Relaxed structures: AlAs0.5P0.5/In0.0625Ga0.9375As0.5P0.5 on AlAs0.5P0.5(001)

Each layer is strained to the substrate's lattice, and an alloy is one quasirandom cell.

Bulk In0.0625Ga0.9375As0.5P0.5, strained in its (001) plane (8 As, 15 Ga, 1 In and 8 P atoms), relaxed in r2SCAN+rVV10:
32
Lattice="7.8687 0 0 0 7.8687 0 0 0 11.147" pbc="T T T"
Ga 0.003 3.98 0.742
In 0.047 7.821 0.693
Ga 3.933 3.938 0.794
Ga 3.883 7.868 0.755
P 1.953 3.948 2.115
P 5.918 3.951 2.113
P 2.04 7.858 2.202
As 5.829 7.86 2.197
Ga 1.936 1.987 3.466
Ga 5.94 2.037 3.508
Ga 5.892 5.836 3.55
Ga 1.98 5.884 3.506
P 0.017 1.984 4.854
As 3.923 1.995 4.88
P 0.015 5.887 4.853
P 3.922 5.873 4.872
Ga 0.048 3.938 6.218
Ga 3.933 7.815 6.222
Ga 0.004 7.867 6.174
Ga 3.882 3.987 6.267
P 1.964 3.95 7.615
As 5.9 3.948 7.612
As 1.954 7.853 7.641
As 5.917 7.851 7.638
Ga 1.983 2.033 8.986
Ga 5.881 1.982 9.031
Ga 1.932 5.833 9.034
Ga 5.935 5.879 9.079
As 0.011 2.072 10.39
P 0.013 5.79 10.391
As 3.917 1.982 10.478
As 3.919 5.889 10.475

A superlattice of the two layers (24 Al, 24 As, 22 Ga, 2 In and 24 P atoms), relaxed in r2SCAN:
96
Lattice="7.8687 0 0 0 7.8687 0 0 0 33.3977" pbc="T T T"
Al 3.934 7.827 0.639
Al 0.004 7.859 0.609
Al 0.049 3.948 0.661
Al 3.889 3.977 0.725
P 1.956 3.953 2.077
As 5.917 3.951 2.075
As 1.963 7.856 2.062
As 5.909 7.854 2.061
Al 1.967 2.014 3.434
Al 5.904 1.967 3.479
Al 1.993 5.86 3.48
Al 5.874 5.903 3.525
As 0.016 1.982 4.894
As 3.92 1.981 4.888
As 0.014 5.89 4.907
P 3.918 5.888 4.873
Al 0.049 0.003 6.307
Al 3.93 3.985 6.296
Al 3.886 7.819 6.251
Al 0.001 3.935 6.352
P 1.982 3.949 7.666
P 5.884 3.951 7.665
P 1.983 7.855 7.663
As 5.887 7.857 7.66
Al 2.009 1.967 8.982
Al 5.854 2.013 9.026
Al 1.966 5.903 9.025
Al 5.9 5.86 9.069
As 0.012 1.979 10.399
P 3.917 1.972 10.379
P 0.013 5.89 10.394
P 3.918 5.899 10.378
Al 3.929 0 11.713
Al 3.885 3.937 11.713
Al 0.045 3.985 11.804
Al 0.001 7.819 11.77
P 2.007 3.953 13.139
As 5.858 3.952 13.136
As 1.986 7.855 13.186
As 5.878 7.853 13.181
Al 1.989 2.037 14.525
Al 5.875 1.989 14.568
Al 2.045 5.837 14.574
Al 5.814 5.881 14.618
As 0.011 2.085 15.919
As 0.008 5.788 15.893
As 3.918 1.98 16.02
P 3.915 5.885 16.04
Ga 3.884 7.831 17.413
In 0.045 7.858 17.398
Ga 0.001 3.955 17.464
Ga 3.93 3.969 17.454
P 1.966 3.947 18.804
P 5.902 3.95 18.804
P 2.053 7.853 18.881
As 5.816 7.853 18.88
Ga 1.956 1.982 20.149
Ga 5.922 2.033 20.192
Ga 5.892 5.835 20.238
Ga 1.98 5.883 20.191
P 0.018 1.98 21.522
P 0.016 5.885 21.537
As 3.924 1.99 21.58
P 3.921 5.871 21.56
Ga 0.006 0 22.853
Ga 0.049 3.931 22.897
Ga 3.934 7.808 22.914
Ga 3.883 3.986 22.956
P 1.962 3.947 24.299
As 5.904 3.945 24.296
As 5.921 7.849 24.322
As 1.952 7.851 24.325
Ga 1.984 2.031 25.67
Ga 5.884 1.98 25.715
Ga 1.933 5.831 25.717
Ga 5.94 5.877 25.761
As 0.013 2.071 27.075
P 0.015 5.789 27.076
As 3.919 1.98 27.16
As 3.922 5.889 27.157
In 0.049 7.82 28.526
Ga 3.934 3.937 28.621
Ga 0.005 3.98 28.572
Ga 3.885 7.867 28.587
P 1.955 3.948 29.942
P 5.92 3.951 29.941
P 2.043 7.858 30.034
As 5.83 7.86 30.029
Ga 1.937 1.991 31.298
Ga 5.944 2.041 31.339
Ga 1.986 5.881 31.335
Ga 5.89 5.834 31.379
P 0.019 1.987 32.698
As 3.926 2.005 32.71
P 0.017 5.885 32.683
P 3.923 5.865 32.715
